Relaxed structures from a DFT study of an O vacancy holding one H in amorphous Ga-Zn oxide (Ga:Zn = 1:2)

They can include metastable forms and reference structures, such as a clean host or a free molecule. Learned potentials proposed many of the starting structures, and made any amorphous part.

A periodic cell (Ga24HO83Zn48, charge +1), relaxed in r2SCAN:
156
Lattice="12.5613 0 0 0 12.5613 0 0 0 12.5613" pbc="T T T"
Zn 0.522 4.062 0.033
Zn 6.438 3.522 0.31
O 7.683 1.812 0.411
O 2.199 12.109 0.392
Ga 6.874 11.104 0.554
O 11.311 10.897 0.688
O 6.55 9.298 0.755
O 3.001 9.532 0.803
O 5.386 12.116 0.755
O 0.534 7.762 0.888
Ga 8.807 6.418 1.029
O 10.325 7.426 1.126
O 9.155 4.572 1.247
Zn 3.37 2.55 1.337
Zn 4.729 8.961 1.305
Zn 0.669 11.685 1.547
Zn 10.85 3.73 1.555
O 12.374 5.028 1.677
Zn 3.752 11.847 1.732
O 8.202 11.787 1.667
Ga 11.892 6.822 1.92
Ga 10.029 11.443 1.901
Ga 8.299 1.141 1.977
O 6.325 4.298 2.018
O 4.502 7.247 1.997
Zn 1.661 8.838 2.015
O 10.153 0.758 2.185
Zn 5.89 6.109 2.27
O 0.454 0.857 2.452
O 3.516 0.988 2.542
O 7.842 6.486 2.616
Ga 8.032 4.295 2.712
O 2.24 3.218 2.921
O 4.149 10.427 3.081
O 1.038 10.551 3.055
O 8.011 2.429 3.251
Zn 0.585 4.239 3.306
Ga 11.481 1.284 3.364
Ga 1.985 1.379 3.398
O 11.434 3.132 3.417
O 10.315 10.505 3.427
H 6.417 12.221 3.543
O 12.015 7.242 3.677
Zn 3.846 7.259 3.768
O 2.096 8.09 3.807
Ga 5.717 10.813 3.881
O 7.022 9.494 4.023
Zn 3.265 4.192 4.226
Zn 2.577 10.039 4.243
Zn 12.071 11.018 4.218
O 4.654 5.496 4.251
O 8.833 4.675 4.374
Zn 8.514 6.668 4.457
Zn 8.793 10.16 4.544
O 1.51 5.167 4.699
O 11.446 0.267 4.897
Ga 0.972 6.922 4.855
Zn 10.426 3.682 5.019
O 1.661 1.047 5.149
Ga 7.715 2.877 5.129
Zn 11.267 8.41 5.119
O 4.589 8.301 5.269
O 9.347 8.367 5.361
Zn 6.789 12.519 5.388
O 6.344 1.71 5.511
O 6.941 6.928 5.568
Ga 6.338 8.703 5.557
O 9.292 2.276 5.825
Ga 5.676 5.62 5.757
O 12.326 9.911 5.761
O 5.607 10.933 5.768
O 8.397 11.577 5.912
Zn 9.745 0.381 6.026
O 3.482 3.415 6.059
O 6.757 4.178 6.173
O 12.116 7.002 6.238
O 2.731 10.192 6.251
O 2.167 7.158 6.406
Ga 2.6 1.843 6.509
Zn 0.013 0.676 6.57
O 11.303 4.102 6.697
Zn 2.769 5.212 6.747
Ga 3.438 8.431 6.668
Zn 5.26 2.627 6.762
Zn 4.196 11.468 7.004
O 9.194 6.261 7.146
Ga 8.78 8.069 7.131
Ga 0.991 10.288 7.055
Ga 10.998 5.845 7.152
O 3.949 0.844 7.252
O 4.64 5.769 7.308
O 7.116 8.936 7.277
O 10.839 0.904 7.579
Zn 7.915 4.891 7.62
Zn 7.194 10.977 7.611
O 1.168 2.034 7.652
O 0.854 11.923 7.796
Zn 10.169 2.739 7.913
Zn 0.768 7.086 7.948
Zn 0.339 3.721 8.042
O 1.562 5.186 8.243
O 4.231 8.505 8.277
O 1.102 9.009 8.405
O 5.522 11.535 8.499
O 5.416 3.118 8.614
O 8.554 3.437 8.614
Zn 5.978 7.808 8.7
O 9.577 8.679 8.666
O 11.669 6.298 8.801
Ga 5.061 4.891 8.897
O 8.557 11.464 8.943
Zn 1.492 0.659 9.106
Zn 4.722 0.773 9.147
Zn 10.372 12.49 9.088
O 6.713 5.896 9.19
O 11.557 3.275 9.36
Zn 7.104 2.728 9.573
Zn 2.934 8.893 9.645
Zn 10.366 7.362 9.834
Zn 12.482 9.583 9.798
Ga 9.258 10.045 9.89
O 10.963 10.866 10.01
Zn 2.136 5.592 10.069
O 3.067 1.272 10.168
Zn 5.584 10.562 10.206
O 6.291 1.153 10.322
O 3.867 4.805 10.268
Zn 11.317 4.905 10.332
O 6.4 8.755 10.276
Zn 7.952 0.131 10.454
O 3.672 10.448 10.531
O 9.617 1.134 10.619
O 2.111 7.473 10.598
Ga 7.847 5.565 10.71
O 9.631 5.811 10.667
O 0.269 0.63 10.766
Zn 11.473 1.966 10.762
Zn 3.573 3.046 10.964
O 11.69 8.193 11.01
O 7.485 3.857 11.261
O 0.452 5.475 11.286
O 7.145 11.192 11.324
O 0.852 10.252 11.354
O 9.067 9.174 11.513
Zn 12.021 11.611 11.526
Ga 0.643 7.336 11.657
Zn 1.877 1.073 11.823
Zn 9.099 2.71 11.838
Ga 7.327 8.546 11.801
Ga 2.536 10.552 11.927
Zn 5.755 1.018 12.177
O 7.555 6.717 12.22
O 11.073 3.158 12.275
O 2.014 2.912 12.415
O 4.735 2.645 12.526
Zn 10.77 9.005 12.552

A periodic cell (Ga24HO83Zn48, charge +1), relaxed in HSE06:
156
Lattice="12.5613 0 0 0 12.5613 0 0 0 12.5613" pbc="T T T"
Zn 0.524 4.063 0.032
Zn 6.443 3.525 0.314
O 7.689 1.815 0.422
O 2.203 12.107 0.394
Ga 6.874 11.101 0.561
O 6.551 9.295 0.745
O 11.293 10.907 0.681
O 3.003 9.531 0.802
O 5.396 12.116 0.76
O 0.542 7.746 0.89
Ga 8.807 6.429 1.044
O 10.329 7.428 1.134
Zn 3.374 2.558 1.343
O 9.16 4.591 1.267
Zn 4.726 8.92 1.252
Zn 10.85 3.743 1.557
Zn 0.679 11.692 1.555
O 12.373 5.031 1.677
O 8.203 11.795 1.662
Zn 3.767 11.858 1.74
Ga 11.895 6.824 1.922
Ga 10.026 11.449 1.901
Ga 8.3 1.141 1.982
O 6.337 4.307 2.018
O 4.498 7.234 1.995
Zn 1.665 8.831 2.014
O 10.149 0.758 2.198
Zn 5.9 6.116 2.279
O 0.457 0.859 2.463
O 3.511 0.996 2.544
O 7.841 6.507 2.618
Ga 8.034 4.289 2.713
O 2.244 3.22 2.926
O 1.021 10.543 3.05
O 4.127 10.446 3.101
O 8.003 2.428 3.25
Zn 0.59 4.238 3.299
Ga 11.484 1.286 3.364
Ga 1.987 1.387 3.4
O 11.437 3.129 3.419
O 10.302 10.513 3.424
H 6.413 12.188 3.528
O 12.023 7.243 3.675
Zn 3.852 7.267 3.77
O 2.099 8.09 3.809
Ga 5.691 10.781 3.906
O 7.012 9.486 4.043
Zn 3.258 4.199 4.238
Zn 2.555 10.043 4.245
Zn 12.057 11.012 4.222
O 4.651 5.502 4.261
O 8.827 4.674 4.367
Zn 8.506 6.665 4.458
Zn 8.786 10.163 4.551
O 1.509 5.173 4.689
Ga 0.978 6.921 4.85
O 11.451 0.271 4.893
Zn 10.42 3.68 5.015
O 1.67 1.059 5.147
Ga 7.712 2.876 5.129
Zn 11.27 8.404 5.122
O 4.595 8.314 5.273
Zn 6.786 12.526 5.33
O 9.348 8.368 5.366
O 6.347 1.714 5.507
O 6.938 6.913 5.576
Ga 6.345 8.679 5.566
O 9.289 2.279 5.811
Ga 5.674 5.607 5.761
O 12.329 9.91 5.763
O 5.61 10.951 5.779
O 8.388 11.595 5.902
Zn 9.748 0.389 6.018
O 3.476 3.42 6.066
O 6.762 4.176 6.17
O 12.118 6.993 6.228
O 2.728 10.191 6.256
O 2.172 7.162 6.398
Ga 2.597 1.849 6.509
Zn 0.013 0.675 6.574
O 11.298 4.11 6.694
Ga 3.435 8.438 6.663
Zn 5.254 2.622 6.757
Zn 2.778 5.223 6.764
Zn 4.198 11.486 7.003
Ga 10.998 5.849 7.149
O 9.197 6.263 7.142
Ga 8.783 8.066 7.128
Ga 0.991 10.288 7.057
O 3.945 0.859 7.253
O 4.651 5.755 7.316
O 7.12 8.924 7.277
O 10.834 0.901 7.576
O 1.167 2.04 7.648
Zn 7.92 4.888 7.621
Zn 7.181 10.982 7.592
O 0.868 11.924 7.787
Zn 10.176 2.741 7.912
Zn 0.766 7.091 7.932
Zn 0.338 3.726 8.034
O 1.56 5.194 8.246
O 4.222 8.483 8.272
O 1.1 9.012 8.402
O 5.516 11.537 8.507
O 5.428 3.118 8.609
O 8.554 3.427 8.603
Zn 5.975 7.805 8.707
O 9.582 8.673 8.656
O 11.669 6.305 8.789
Ga 5.069 4.881 8.903
O 8.548 11.448 8.941
Zn 1.482 0.671 9.105
Zn 10.349 12.488 9.082
Zn 4.724 0.78 9.152
O 6.713 5.887 9.203
O 11.562 3.279 9.359
Zn 7.106 2.736 9.579
Zn 2.941 8.885 9.647
Zn 10.373 7.364 9.833
Zn 12.496 9.578 9.811
Ga 9.274 10.039 9.871
O 10.968 10.862 9.991
Zn 2.146 5.601 10.068
O 3.066 1.275 10.169
Zn 5.577 10.555 10.207
O 6.3 1.153 10.328
O 3.867 4.795 10.261
Zn 11.324 4.915 10.316
O 6.378 8.741 10.29
Zn 7.942 0.11 10.45
O 3.665 10.435 10.545
O 9.615 1.122 10.616
O 9.629 5.808 10.639
O 2.109 7.475 10.611
Ga 7.853 5.566 10.717
O 0.263 0.637 10.767
Zn 11.465 1.973 10.761
Zn 3.572 3.045 10.983
O 11.697 8.188 11.015
O 7.497 3.861 11.267
O 0.455 5.472 11.285
O 7.141 11.18 11.335
O 0.848 10.264 11.364
O 9.069 9.174 11.49
Zn 12.008 11.612 11.513
Ga 0.644 7.326 11.662
Zn 1.875 1.069 11.816
Zn 9.1 2.693 11.837
Ga 7.334 8.554 11.792
Ga 2.53 10.551 11.934
Zn 5.765 1.024 12.186
O 7.578 6.728 12.217
O 11.072 3.146 12.288
O 2.016 2.905 12.422
O 4.744 2.648 12.534
Zn 10.764 9.005 12.548

A periodic cell (Ga24O84Zn48), relaxed in r2SCAN:
156
Lattice="12.5613 0 0 0 12.5613 0 0 0 12.5613" pbc="T T T"
O 4.721 2.681 0.011
Zn 0.403 4.007 0.007
Ga 6.943 10.991 0.296
O 2.181 12.114 0.344
Zn 6.421 3.562 0.454
O 5.402 11.963 0.459
O 6.474 9.232 0.6
O 7.544 1.781 0.687
O 2.929 9.504 0.713
O 11.366 10.914 0.692
O 0.571 7.722 0.88
Ga 8.858 6.374 1.013
O 10.378 7.376 1.064
Zn 3.296 2.582 1.328
O 9.115 4.53 1.302
Zn 4.668 9.009 1.259
O 8.296 11.648 1.305
Zn 0.664 11.669 1.524
Zn 10.803 3.695 1.638
Zn 3.824 11.902 1.583
O 12.34 4.997 1.69
Ga 11.915 6.801 1.911
Ga 10.013 11.446 1.86
O 4.524 7.273 1.959
Zn 1.642 8.851 2.003
O 6.352 4.466 2.099
Zn 6.073 6.35 2.128
Ga 7.934 0.914 2.295
O 9.906 0.7 2.413
O 0.345 0.812 2.476
O 3.449 0.968 2.473
O 7.919 6.72 2.554
Ga 8.036 4.277 2.821
O 2.196 3.181 2.947
O 4.26 10.468 2.908
O 1.115 10.577 3.051
Zn 0.54 4.209 3.315
Ga 11.36 1.247 3.408
Ga 1.92 1.329 3.366
O 7.895 2.503 3.444
O 10.369 10.482 3.375
O 6.763 12.481 3.371
O 11.409 3.096 3.465
Zn 3.859 7.213 3.721
O 12.039 7.292 3.652
Ga 5.859 10.893 3.656
O 2.125 8.092 3.776
O 7.094 9.534 3.937
Zn 2.723 10.042 4.158
Zn 12.109 11.027 4.184
Zn 3.182 4.171 4.273
O 8.992 4.882 4.309
O 4.515 5.5 4.376
Zn 8.547 6.794 4.405
Zn 8.851 10.215 4.519
O 1.444 5.162 4.697
Ga 0.977 6.937 4.834
O 11.437 0.246 4.954
Zn 10.417 3.78 5.037
O 1.669 1.025 5.134
Zn 11.269 8.442 5.095
O 4.559 8.396 5.175
Ga 7.696 2.811 5.293
Zn 6.862 12.555 5.337
O 6.897 6.986 5.449
O 9.356 8.431 5.391
Ga 6.321 8.777 5.443
O 5.593 11.024 5.543
Ga 5.69 5.649 5.744
O 12.323 9.938 5.743
O 9.362 2.339 5.883
O 8.46 11.557 5.926
Zn 9.743 0.405 6.093
O 6.543 1.632 6.062
O 3.458 3.419 6.122
O 6.795 4.233 6.152
O 12.112 7.035 6.222
O 2.733 10.236 6.192
O 2.176 7.175 6.384
Ga 2.555 1.837 6.511
Zn 12.537 0.682 6.583
Ga 3.433 8.477 6.601
O 11.274 4.187 6.738
Zn 2.813 5.268 6.786
Zn 5.172 2.609 6.873
Zn 4.253 11.513 6.866
Ga 1.001 10.321 7.017
Ga 8.741 8.156 7.15
Ga 10.952 5.938 7.161
O 9.144 6.34 7.179
O 7.043 8.974 7.2
O 3.893 0.841 7.279
O 4.7 5.814 7.355
Zn 7.236 11.027 7.528
O 1.118 2.054 7.638
Zn 7.902 4.932 7.648
O 10.832 0.943 7.651
O 0.817 11.934 7.801
Zn 10.138 2.783 7.932
Zn 0.749 7.124 7.934
Zn 0.306 3.755 8.007
O 1.531 5.225 8.231
O 4.19 8.537 8.229
O 1.054 9.05 8.38
O 5.53 11.508 8.414
Zn 5.923 7.763 8.598
O 5.391 3.14 8.698
O 8.53 3.489 8.673
O 9.402 8.763 8.743
O 11.603 6.439 8.806
O 8.585 11.549 8.832
Ga 5.065 4.911 8.956
Zn 1.443 0.68 9.107
Zn 10.396 12.437 9.098
Zn 4.675 0.676 9.181
O 6.732 5.842 9.236
O 11.544 3.332 9.373
Zn 7.085 2.716 9.612
Zn 2.856 8.919 9.581
Zn 12.373 9.597 9.761
Zn 10.239 7.465 9.907
Ga 9.009 10.132 10.015
Zn 2.104 5.584 10.073
Zn 5.567 10.432 10.061
O 10.819 10.844 10.116
O 3.037 1.274 10.164
O 6.338 8.624 10.229
Zn 7.905 0.173 10.295
O 6.241 1.122 10.347
O 3.833 4.814 10.293
Zn 11.32 5.007 10.251
O 2.065 7.48 10.545
O 3.672 10.447 10.466
O 0.198 0.681 10.737
O 9.55 1.138 10.696
Zn 11.366 2.011 10.749
Ga 7.877 5.417 10.73
O 9.63 5.823 10.703
Zn 3.577 3.035 10.974
O 11.684 8.217 11.024
O 7.341 11.013 11.05
O 0.853 10.341 11.208
O 0.427 5.467 11.284
O 7.485 3.741 11.358
O 9.029 8.973 11.508
Zn 11.994 11.641 11.51
Ga 0.626 7.334 11.642
Ga 7.271 8.346 11.749
Zn 1.812 1.091 11.802
Ga 2.519 10.568 11.856
Zn 9.028 2.521 12.087
O 7.509 6.561 12.246
Zn 5.813 1.09 12.258
O 1.97 2.922 12.402
O 11.061 3.026 12.406
Zn 10.738 9.017 12.553

A periodic cell (Ga24HO83Zn48, net moment 1 μB), relaxed in r2SCAN:
156
Lattice="12.5613 0 0 0 12.5613 0 0 0 12.5613" pbc="T T T"
Zn 10.621 8.939 0.113
Zn 0.451 3.97 0.183
Zn 6.325 3.607 0.34
Ga 7.152 11.072 0.252
O 7.411 1.817 0.434
O 2.584 12.203 0.47
O 6.698 9.314 0.605
O 10.8 10.796 0.595
Ga 9.038 6.126 0.69
O 3.022 9.381 0.704
O 9.118 4.244 1.142
O 10.462 7.223 1.089
O 0.73 7.561 1.081
Zn 3.505 2.748 1.289
Zn 4.852 9.09 1.271
Zn 4.376 12.071 1.382
O 7.956 11.912 1.736
Zn 10.796 3.375 1.766
O 12.299 4.88 1.871
Zn 6.247 6.373 1.927
Ga 9.847 11.669 1.911
Zn 1.365 11.772 1.861
O 6.296 4.44 2.017
Ga 11.963 6.709 2.028
O 10.37 0.85 2.113
Ga 7.136 1.076 2.09
O 4.746 7.377 2.051
Zn 1.813 8.788 2.096
O 5.222 1.062 2.28
O 8.131 6.396 2.393
O 0.694 0.861 2.612
O 4.621 10.554 2.575
Ga 8.027 4.296 2.713
O 2.599 3.019 2.952
O 7.763 2.404 3.237
O 1.201 10.53 3.227
Ga 11.579 1.122 3.423
O 10.264 10.623 3.385
O 11.446 2.97 3.645
Zn 0.381 4.199 3.565
Ga 2.139 1.345 3.663
Zn 4.005 7.29 3.772
O 12.128 7.29 3.753
O 2.265 8.146 3.903
Ga 5.864 10.966 3.853
H 6.731 12.277 3.864
Zn 4.7 0.788 4.139
O 9.029 4.719 4.242
O 7.01 9.599 4.229
Zn 12.023 10.901 4.22
Zn 8.665 6.651 4.309
Zn 2.883 10.196 4.342
Zn 3.182 4.184 4.361
O 4.471 5.526 4.405
Zn 8.858 10.212 4.608
O 1.481 5.157 4.699
Ga 1.08 6.961 4.905
O 4.357 11.521 4.925
O 11.434 0.181 4.996
Ga 7.378 2.462 5.043
Zn 10.243 3.514 5.178
Zn 11.264 8.306 5.226
O 6.924 6.753 5.254
O 4.598 8.525 5.325
O 1.493 1.311 5.359
O 5.842 1.567 5.427
O 9.341 8.323 5.351
Ga 6.408 8.477 5.514
Ga 5.682 5.498 5.725
O 12.251 9.86 5.825
O 8.966 2.184 5.852
O 6.728 4.003 6.021
O 8.449 11.462 5.99
Zn 9.615 0.372 6.065
O 3.379 3.485 6.258
O 12.132 6.919 6.336
O 2.195 7.17 6.494
O 2.624 10.183 6.479
Zn 12.454 0.763 6.629
Ga 2.47 1.964 6.773
O 11.213 4.043 6.79
Ga 3.449 8.48 6.754
Zn 4.146 11.581 6.841
Zn 5.155 2.605 6.856
Zn 2.817 5.301 6.94
O 9.156 6.241 7.087
Zn 8.118 4.632 7.192
Ga 10.945 5.791 7.235
Ga 8.834 8.08 7.176
O 7.086 8.771 7.23
Ga 0.865 10.247 7.162
O 4.747 5.787 7.334
O 3.801 0.876 7.402
Zn 7.336 11.145 7.494
O 10.713 0.958 7.652
O 1.031 2.001 7.891
O 0.459 11.857 7.956
Zn 0.186 3.728 8.113
Zn 0.645 7.07 8.053
O 5.538 11.415 8.2
O 1.443 5.205 8.3
O 4.234 8.495 8.395
O 0.972 8.973 8.534
Zn 10.048 2.545 8.582
O 5.444 3.15 8.643
O 8.549 3.711 8.741
Zn 6.05 7.787 8.699
O 9.537 8.687 8.732
Zn 10.764 11.982 8.692
O 8.724 11.473 8.824
O 11.476 6.283 8.94
Ga 5.112 4.925 8.957
Zn 4.688 0.723 9.163
Zn 1.337 0.558 9.251
O 6.641 5.986 9.331
Zn 7.136 2.732 9.568
O 11.589 3.294 9.591
Zn 2.768 8.81 9.645
Zn 5.235 10.304 9.759
O 6.411 0.997 10.048
Zn 2.045 5.539 10.142
Zn 10.268 7.418 10.07
Zn 12.513 9.551 10.072
Ga 9.139 10.092 10.068
O 10.957 10.768 10.116
O 3.01 1.202 10.194
O 3.79 4.769 10.207
O 6.465 8.918 10.227
Zn 8.22 0.206 10.257
O 3.438 10.488 10.369
Zn 11.304 4.94 10.511
O 9.479 1.629 10.579
Ga 7.828 5.454 10.666
O 2.08 7.416 10.689
Zn 3.472 3.018 10.89
O 0.214 0.562 10.958
Zn 11.415 1.903 10.966
O 9.606 5.762 11.133
O 11.746 8.14 11.203
O 7.338 3.812 11.258
O 0.463 5.419 11.43
O 9.1 8.673 11.361
O 8.249 11.208 11.386
O 0.818 10.384 11.609
Ga 7.308 8.347 11.743
Ga 0.676 7.263 11.84
Zn 11.845 11.59 11.764
Zn 1.858 1.074 11.901
Zn 5.858 1.107 11.905
Ga 2.578 10.559 11.971
Zn 8.978 2.764 12.133
O 7.398 6.545 12.252
O 4.708 2.629 12.386
O 5.538 11.851 12.412
O 2.034 2.914 12.475
O 11.241 3.066 12.486

A periodic cell (Ga24HO83Zn48, net moment 1 μB), relaxed in HSE06:
156
Lattice="12.5613 0 0 0 12.5613 0 0 0 12.5613" pbc="T T T"
Zn 0.373 3.976 0.111
Zn 10.609 8.93 0.096
Zn 6.347 3.607 0.34
Ga 7.144 11.068 0.269
O 7.439 1.837 0.442
O 2.595 12.201 0.471
O 6.686 9.311 0.609
O 10.807 10.785 0.6
O 3.008 9.382 0.711
Ga 8.9 6.227 0.924
O 10.398 7.242 1.137
O 0.685 7.577 1.056
O 9.091 4.352 1.226
Zn 3.408 2.842 1.252
Zn 4.84 9.058 1.276
Zn 4.388 12.064 1.404
O 7.965 11.902 1.742
Zn 10.779 3.497 1.775
O 12.305 4.908 1.822
Ga 9.855 11.64 1.921
Zn 1.364 11.777 1.853
O 6.295 4.396 2.045
Ga 11.938 6.726 2.017
O 10.364 0.814 2.116
Ga 7.171 1.065 2.083
Zn 6.091 6.286 2.122
O 4.642 7.358 2.07
Zn 1.802 8.769 2.092
O 5.281 1.02 2.304
O 7.986 6.471 2.533
O 0.706 0.878 2.582
O 4.628 10.529 2.57
Ga 8 4.253 2.776
O 2.529 3.076 2.945
O 1.192 10.543 3.219
O 7.764 2.381 3.26
Ga 11.587 1.147 3.38
Zn 0.498 4.165 3.445
O 10.258 10.6 3.399
Ga 2.142 1.366 3.629
O 11.491 2.992 3.599
O 12.115 7.301 3.73
Zn 3.963 7.307 3.828
O 2.231 8.164 3.921
Ga 5.847 10.912 3.861
H 6.736 12.213 3.904
Zn 4.801 0.758 4.159
Zn 12.022 10.924 4.22
O 9.032 4.721 4.256
O 6.995 9.561 4.267
Zn 3.206 4.219 4.358
O 4.542 5.524 4.368
Zn 8.649 6.644 4.397
Zn 2.832 10.216 4.363
O 1.502 5.178 4.644
Zn 8.839 10.2 4.618
Ga 1.059 6.955 4.896
O 4.344 11.506 4.918
O 11.468 0.208 4.956
Ga 7.41 2.429 5.075
Zn 10.298 3.514 5.143
Zn 11.27 8.344 5.196
O 1.552 1.266 5.332
O 6.93 6.736 5.367
O 9.35 8.326 5.379
O 4.604 8.498 5.358
O 5.897 1.524 5.488
Ga 6.404 8.459 5.566
O 9.029 2.179 5.803
Ga 5.682 5.472 5.753
O 12.251 9.889 5.831
Zn 9.653 0.365 6.022
O 6.737 3.981 6.015
O 8.469 11.466 5.995
O 3.396 3.474 6.224
O 12.161 6.954 6.286
O 2.211 7.152 6.487
O 2.628 10.172 6.483
Zn 12.48 0.736 6.614
Ga 2.494 1.951 6.744
O 11.269 4.091 6.728
Ga 3.44 8.474 6.768
Zn 4.156 11.587 6.835
Zn 5.17 2.612 6.864
Zn 2.824 5.284 6.95
O 9.188 6.244 7.083
Zn 8.17 4.621 7.156
Ga 10.985 5.822 7.183
Ga 8.839 8.081 7.192
Ga 0.873 10.249 7.166
O 4.742 5.745 7.346
O 7.094 8.766 7.264
O 3.816 0.881 7.401
Zn 7.349 11.158 7.496
O 10.736 0.924 7.624
O 1.053 1.998 7.848
O 0.492 11.858 7.948
Zn 0.68 7.077 8.018
Zn 0.185 3.714 8.064
O 5.543 11.413 8.199
O 1.457 5.183 8.294
O 4.23 8.473 8.4
O 0.99 8.981 8.533
Zn 10.04 2.471 8.603
O 8.521 3.589 8.639
O 5.415 3.145 8.666
Zn 6.048 7.777 8.727
O 9.551 8.723 8.72
Zn 10.732 11.961 8.674
O 8.713 11.476 8.845
O 11.539 6.333 8.861
Ga 5.106 4.919 8.985
Zn 1.323 0.581 9.244
Zn 4.688 0.735 9.166
O 6.613 5.977 9.38
Zn 7.117 2.744 9.578
O 11.599 3.272 9.554
Zn 2.778 8.805 9.66
Zn 5.241 10.302 9.757
Zn 10.274 7.434 10.018
O 6.392 1.012 10.086
Zn 2.044 5.546 10.131
Zn 12.517 9.551 10.07
Ga 9.144 10.104 10.081
O 10.959 10.771 10.112
O 3.006 1.211 10.195
O 3.784 4.772 10.229
Zn 8.19 0.201 10.277
O 6.443 8.902 10.255
Zn 11.306 4.966 10.372
O 3.456 10.472 10.392
O 9.492 1.596 10.548
Ga 7.846 5.48 10.69
O 2.074 7.413 10.699
Zn 3.474 3.016 10.89
O 9.617 5.776 10.866
O 0.207 0.576 10.962
Zn 11.416 1.918 10.963
O 11.737 8.14 11.193
O 7.383 3.824 11.268
O 0.431 5.422 11.383
O 9.093 8.696 11.358
O 8.232 11.203 11.399
O 0.829 10.402 11.592
Ga 0.656 7.252 11.821
Ga 7.318 8.359 11.753
Zn 11.841 11.582 11.754
Zn 1.864 1.06 11.892
Zn 5.847 1.128 11.945
Ga 2.581 10.556 11.978
Zn 9.012 2.762 12.11
O 7.467 6.562 12.271
O 4.69 2.662 12.424
O 1.976 2.922 12.444
O 5.549 11.868 12.435
O 11.133 3.062 12.492

A periodic cell (Ga24HO83Zn48, charge -1), relaxed in r2SCAN:
156
Lattice="12.5613 0 0 0 12.5613 0 0 0 12.5613" pbc="T T T"
Zn 0.37 3.982 0.134
Zn 10.624 8.926 0.103
Ga 7.163 11.071 0.257
O 7.421 1.813 0.434
Zn 6.307 3.572 0.385
O 2.612 12.205 0.481
O 6.705 9.314 0.615
O 10.818 10.774 0.58
Ga 9.025 6.132 0.706
O 3.029 9.393 0.739
O 10.464 7.213 1.073
O 0.714 7.574 1.068
O 9.119 4.261 1.154
Zn 3.315 2.865 1.276
Zn 4.863 9.098 1.312
Zn 4.41 12.076 1.415
O 8.023 11.893 1.706
Zn 10.79 3.379 1.788
O 12.299 4.879 1.842
Zn 6.253 6.366 1.947
Ga 9.9 11.639 1.923
Zn 1.464 11.823 1.948
O 6.319 4.436 2.047
Ga 11.963 6.698 2.026
O 4.744 7.36 2.035
O 10.42 0.814 2.131
Ga 7.216 1.048 2.101
Zn 1.794 8.793 2.111
O 5.371 0.942 2.326
O 8.134 6.416 2.406
O 4.654 10.551 2.626
O 0.752 0.883 2.664
Ga 8.047 4.293 2.737
O 2.386 3.161 2.914
O 7.835 2.398 3.235
O 1.265 10.522 3.256
Ga 11.636 1.128 3.436
Zn 0.538 4.077 3.44
O 10.299 10.568 3.385
O 11.458 2.975 3.633
Ga 2.238 1.359 3.736
O 12.116 7.312 3.737
Zn 3.984 7.242 3.751
O 2.258 8.094 3.883
Ga 5.949 11.02 3.872
H 6.937 12.224 3.902
Zn 4.549 0.833 4.136
O 7.031 9.57 4.216
Zn 12.061 10.894 4.223
O 9.053 4.736 4.255
Zn 8.667 6.66 4.319
Zn 3.025 10.21 4.294
Zn 3.157 4.17 4.375
O 4.479 5.486 4.375
Zn 8.871 10.191 4.603
O 1.447 5.139 4.725
Ga 1.061 6.933 4.882
O 11.432 0.153 4.988
Ga 7.377 2.409 5.028
O 4.488 11.463 4.981
Zn 10.27 3.501 5.159
Zn 11.265 8.315 5.222
O 6.914 6.741 5.253
O 4.579 8.484 5.302
O 5.848 1.513 5.401
O 1.326 1.555 5.356
O 9.343 8.307 5.363
Ga 6.388 8.47 5.495
Ga 5.677 5.474 5.709
O 8.973 2.176 5.848
O 12.249 9.859 5.837
Zn 9.636 0.361 6.041
O 6.728 3.977 5.986
O 8.498 11.424 6.014
O 3.394 3.495 6.266
O 12.104 6.906 6.323
O 2.167 7.178 6.487
O 2.639 10.196 6.469
Zn 12.459 0.802 6.619
Ga 3.429 8.482 6.731
Ga 2.433 1.991 6.755
Zn 5.15 2.567 6.818
O 11.161 4.027 6.831
Zn 2.793 5.307 6.915
Zn 4.17 11.586 6.855
O 9.126 6.234 7.11
Ga 0.883 10.264 7.149
Zn 8.122 4.594 7.153
Ga 10.92 5.791 7.23
Ga 8.805 8.074 7.176
O 7.059 8.767 7.221
O 4.74 5.776 7.315
O 3.759 0.878 7.389
Zn 7.338 11.151 7.49
O 10.727 0.972 7.641
O 0.48 11.877 7.938
O 1.063 2.031 7.963
Zn 0.633 7.083 8.024
Zn 0.179 3.734 8.121
O 5.555 11.445 8.238
O 1.428 5.22 8.292
O 4.212 8.481 8.372
Zn 10.045 2.57 8.545
O 0.979 8.982 8.522
O 5.447 3.13 8.612
O 8.525 3.706 8.733
Zn 6.017 7.793 8.7
O 9.512 8.699 8.726
Zn 10.754 12.004 8.69
O 8.719 11.498 8.827
Ga 5.099 4.903 8.93
O 11.46 6.305 8.925
Zn 4.685 0.749 9.149
Zn 1.352 0.559 9.255
O 6.598 5.989 9.352
Zn 7.124 2.735 9.586
O 11.571 3.305 9.599
Zn 2.777 8.816 9.642
Zn 5.267 10.362 9.825
O 6.377 1.021 10.104
Zn 2.042 5.546 10.128
Zn 10.246 7.429 10.061
Zn 12.514 9.56 10.051
Ga 9.138 10.106 10.06
O 10.959 10.777 10.102
O 3.028 1.182 10.22
O 3.777 4.742 10.187
O 6.446 8.914 10.236
Zn 8.188 0.22 10.263
O 3.457 10.474 10.394
Zn 11.276 4.965 10.475
O 9.462 1.631 10.562
Ga 7.794 5.456 10.677
O 2.091 7.418 10.694
Zn 3.465 3.004 10.896
O 0.207 0.562 10.959
Zn 11.397 1.895 10.951
O 9.579 5.769 11.108
O 11.742 8.149 11.181
O 7.304 3.817 11.28
O 0.437 5.438 11.4
O 9.095 8.681 11.356
O 8.227 11.203 11.366
O 0.84 10.383 11.579
Ga 7.305 8.352 11.746
Ga 0.67 7.274 11.828
Zn 11.866 11.579 11.764
Zn 1.855 1.052 11.909
Zn 5.812 1.111 11.967
Ga 2.59 10.557 11.993
Zn 8.98 2.766 12.133
O 7.393 6.553 12.264
O 1.954 2.929 12.397
O 5.537 11.824 12.404
O 4.638 2.636 12.478
O 11.179 3.036 12.491
